Relaxed surfaces of Ba2Pd3 (Cmcm)

Miller indices refer to the conventional cell with roughly a = 4.4 Å, b = 27.2 Å, c = 4.7 Å. A slab's termination, or an adsorbate's site, needn't be the most stable one. Unless it was free, the lattice is the bulk crystal's, which may come from another functional.

A (010) slab (4 Ba and 6 Pd atoms), relaxed in r2SCAN:
10
Lattice="4.5138 0 0 0 4.5714 0 0 0 26.6667" pbc="T T F"
Ba 0 1.143 7.86
Pd 2.257 3.429 8.778
Pd 2.257 1.143 10.091
Ba 0 3.429 11.467
Pd 2.257 1.143 12.695
Pd 2.257 3.429 13.971
Ba 0 1.143 15.2
Pd 2.257 3.429 16.575
Pd 2.257 1.143 17.889
Ba 0 3.429 18.806
